Relaxed surfaces of Ti2Si3Ge (Amm2)

Miller indices refer to the conventional cell with roughly a = 3.6 Å, b = 3.5 Å, c = 13.8 Å. A slab's termination, or an adsorbate's site, needn't be the most stable one. Unless it was free, the lattice is the bulk crystal's, which may come from another functional.

A (001) slab (2 Ge, 6 Si and 4 Ti atoms), relaxed in r2SCAN with the first 6 atoms held:
12
Lattice="3.5541 0 0 0 3.583 0 0 0 26.8187" pbc="T T F"
Si 0 1.791 6.214
Ti 1.777 0 6.676
Si 0 0 8.643
Si 1.777 1.791 8.646
Ti 0 1.791 10.646
Ge 1.777 0 11.318
Si 1.777 1.791 12.999
Ti 0 0 13.556
Si 1.777 0 15.555
Si 0 1.791 15.554
Ti 1.777 1.791 17.523
Ge 0 0 18.135

A (001) slab with H added as an adsorbate (8 Ge, 1 H, 24 Si and 16 Ti atoms), relaxed in r2SCAN with the first 24 atoms held:
49
Lattice="0 7.166 0 -7.1082 -3.583 0 0 0 26.8187" pbc="T T F"
Ge -3.554 0 6.169
Ge 0 0 6.169
Ge -3.554 3.583 6.169
Ge 0 3.583 6.169
Ti -5.331 -1.791 6.78
Ti -5.331 1.791 6.78
Ti -1.777 1.791 6.78
Ti -1.777 5.374 6.78
Si -3.554 -1.791 8.747
Si -5.331 0 8.748
Si -1.777 0 8.748
Si -3.554 1.791 8.747
Si 0 1.791 8.747
Si -5.331 3.583 8.748
Si -1.777 3.583 8.748
Si 0 5.374 8.747
Ti -3.554 0 10.744
Ti 0 0 10.744
Ti -3.554 3.583 10.744
Ti 0 3.583 10.744
Si -5.331 -1.791 11.318
Si -5.331 1.791 11.318
Si -1.777 1.791 11.318
Si -1.777 5.374 11.318
Ge -5.33 0.002 13.006
Ge -1.778 -0.002 13.006
Ge -5.33 3.581 13.006
Ge -1.778 3.585 13.006
Ti -3.562 -1.791 13.631
Ti -3.546 1.791 13.631
Ti 0 1.791 13.624
Ti 0 5.374 13.638
Si -3.554 0 15.647
Si -5.324 1.791 15.642
Si -3.554 3.583 15.647
Si -1.784 5.374 15.642
Si -5.333 -1.791 15.656
Si -1.775 1.791 15.656
Si 0 3.584 15.663
Si 0 7.165 15.663
Ti -5.332 0 17.613
Ti -1.776 0 17.613
Ti -5.332 3.583 17.613
Ti -1.776 3.583 17.613
Si -3.566 -1.791 18.037
Si -3.542 1.791 18.037
Si 0 5.374 18.021
Si 0 1.791 18.627
H 0 1.791 20.138

A (001) slab with H added as an adsorbate (8 Ge, 1 H, 24 Si and 16 Ti atoms), relaxed in r2SCAN with the first 24 atoms held:
49
Lattice="0 7.166 0 -7.1082 -3.583 0 0 0 26.8187" pbc="T T F"
Ge -3.554 0 6.169
Ge 0 0 6.169
Ge -3.554 3.583 6.169
Ge 0 3.583 6.169
Ti -5.331 -1.791 6.78
Ti -5.331 1.791 6.78
Ti -1.777 1.791 6.78
Ti -1.777 5.374 6.78
Si -3.554 -1.791 8.747
Si -5.331 0 8.748
Si -1.777 0 8.748
Si -3.554 1.791 8.747
Si 0 1.791 8.747
Si -5.331 3.583 8.748
Si -1.777 3.583 8.748
Si 0 5.374 8.747
Ti -3.554 0 10.744
Ti 0 0 10.744
Ti -3.554 3.583 10.744
Ti 0 3.583 10.744
Si -5.331 -1.791 11.318
Si -5.331 1.791 11.318
Si -1.777 1.791 11.318
Si -1.777 5.374 11.318
Ge -5.331 0.003 13.007
Ge -1.78 0 13.007
Ge -5.333 3.583 13
Ge -1.777 3.586 13.003
Ti -3.55 1.798 13.64
Ti -0.002 1.792 13.639
Ti -3.561 5.368 13.641
Ti 0.001 5.377 13.646
Si -1.782 5.372 15.649
Si -5.338 -1.79 15.66
Si -3.557 -0.003 15.651
Si -0.001 0.001 15.665
Si -5.327 1.788 15.66
Si -1.776 1.796 15.655
Si -3.546 3.584 15.664
Si -0.006 3.589 15.669
Ti -5.338 0.024 17.595
Ti -1.811 0.013 17.587
Ti -1.783 3.584 17.646
Ti -5.368 3.625 17.667
Si -3.549 -1.768 18.032
Si -3.588 1.833 18.045
Si -0.037 5.384 18.031
Si -7.067 -1.848 18.338
H -6.151 -2.75 19.343

A (001) slab (8 Ge, 24 Si and 16 Ti atoms), relaxed in r2SCAN with the first 24 atoms held:
48
Lattice="0 7.166 0 -7.1082 -3.583 0 0 0 26.8187" pbc="T T F"
Ge -3.554 0 6.169
Ge 0 0 6.169
Ge -3.554 3.583 6.169
Ge 0 3.583 6.169
Ti -5.331 -1.791 6.78
Ti -5.331 1.791 6.78
Ti -1.777 1.791 6.78
Ti -1.777 5.374 6.78
Si -3.554 -1.791 8.747
Si -5.331 0 8.748
Si -1.777 0 8.748
Si -3.554 1.791 8.747
Si 0 1.791 8.747
Si -5.331 3.583 8.748
Si -1.777 3.583 8.748
Si 0 5.374 8.747
Ti -3.554 0 10.744
Ti 0 0 10.744
Ti -3.554 3.583 10.744
Ti 0 3.583 10.744
Si -5.331 -1.791 11.318
Si -5.331 1.791 11.318
Si -1.777 1.791 11.318
Si -1.777 5.374 11.318
Ge -5.331 0 13.001
Ge -1.777 0 13.001
Ge -5.331 3.583 13.001
Ge -1.777 3.583 13.001
Ti -3.554 -1.791 13.65
Ti -3.554 1.791 13.65
Ti 0 1.791 13.65
Ti 0 5.374 13.65
Si -5.331 -1.791 15.651
Si -3.554 0 15.66
Si 0 0 15.66
Si -5.331 1.791 15.651
Si -1.777 1.791 15.651
Si -3.554 3.583 15.66
Si 0 3.583 15.66
Si -1.777 5.374 15.651
Ti -5.331 0 17.623
Ti -1.777 0 17.623
Ti -5.331 3.583 17.623
Ti -1.777 3.583 17.623
Si -3.554 -1.791 18.071
Si -3.554 1.791 18.071
Si 0 1.791 18.071
Si 0 5.374 18.071

A (001) slab with CO added as an adsorbate (1 C, 8 Ge, 1 O, 24 Si and 16 Ti atoms), relaxed in r2SCAN with the first 24 atoms held:
50
Lattice="0 7.166 0 -7.1082 -3.583 0 0 0 26.8187" pbc="T T F"
Ge -3.554 0 6.169
Ge 0 0 6.169
Ge -3.554 3.583 6.169
Ge 0 3.583 6.169
Ti -5.331 -1.791 6.78
Ti -5.331 1.791 6.78
Ti -1.777 1.791 6.78
Ti -1.777 5.374 6.78
Si -3.554 -1.791 8.747
Si -5.331 0 8.748
Si -1.777 0 8.748
Si -3.554 1.791 8.747
Si 0 1.791 8.747
Si -5.331 3.583 8.748
Si -1.777 3.583 8.748
Si 0 5.374 8.747
Ti -3.554 0 10.744
Ti 0 0 10.744
Ti -3.554 3.583 10.744
Ti 0 3.583 10.744
Si -5.331 -1.791 11.318
Si -5.331 1.791 11.318
Si -1.777 1.791 11.318
Si -1.777 5.374 11.318
Ge -5.332 0 13.001
Ge -1.778 0 13.001
Ge -5.332 3.583 12.996
Ge -1.777 3.583 13.001
Ti -7.106 -1.795 13.654
Ti -7.106 1.795 13.654
Ti -3.557 1.795 13.654
Ti -3.557 5.371 13.654
Si -1.778 1.791 15.647
Si -1.778 5.374 15.647
Si -5.332 -1.775 15.659
Si -3.542 0 15.661
Si -0.005 0 15.659
Si -5.332 1.775 15.659
Si -3.549 3.583 15.658
Si -0.013 3.583 15.66
Ti -5.331 0 17.61
Ti -1.789 0 17.607
Ti -1.767 3.583 17.607
Ti -5.333 3.583 17.693
Si -3.542 1.786 18.057
Si -0.013 1.797 18.053
Si -3.542 5.38 18.055
Si -0.014 5.368 18.054
C -5.348 3.583 19.78
O -5.36 3.583 20.924

A (001) slab with CO added as an adsorbate (1 C, 8 Ge, 1 O, 24 Si and 16 Ti atoms), relaxed in r2SCAN with the first 24 atoms held:
50
Lattice="0 7.166 0 -7.1082 -3.583 0 0 0 26.8187" pbc="T T F"
Si -3.554 -1.791 6.214
Si -3.554 1.791 6.214
Si 0 1.791 6.214
Si 0 5.374 6.214
Ti -5.331 0 6.676
Ti -1.777 0 6.676
Ti -5.331 3.583 6.676
Ti -1.777 3.583 6.676
Si -5.331 -1.791 8.646
Si -3.554 0 8.643
Si 0 0 8.643
Si -5.331 1.791 8.646
Si -1.777 1.791 8.646
Si -3.554 3.583 8.643
Si 0 3.583 8.643
Si -1.777 5.374 8.646
Ti -3.554 -1.791 10.646
Ti -3.554 1.791 10.646
Ti 0 1.791 10.646
Ti 0 5.374 10.646
Ge -5.331 0 11.318
Ge -1.777 0 11.318
Ge -5.331 3.583 11.318
Ge -1.777 3.583 11.318
Si -5.332 -1.792 12.999
Si -5.331 1.791 12.999
Si -1.777 1.791 13.001
Si -1.777 5.374 12.991
Ti -3.551 -0.005 13.563
Ti -3.551 3.588 13.563
Ti -0.004 3.587 13.563
Ti -0.004 7.161 13.563
Si -5.332 0 15.547
Si -5.332 3.583 15.547
Si -7.096 -1.792 15.56
Si -3.556 -1.792 15.56
Si -1.777 0.015 15.565
Si -7.106 1.791 15.56
Si -3.567 1.791 15.559
Si -1.777 3.567 15.565
Ti -5.339 -1.792 17.504
Ti -5.324 1.791 17.503
Ti -1.777 1.791 17.511
Ti -1.778 5.374 17.621
Ge -7.092 -3.571 18.106
Ge -7.092 -0.012 18.105
Ge -3.571 0.012 18.105
Ge -3.572 3.571 18.105
C -1.783 5.372 19.702
O -1.786 5.37 20.849
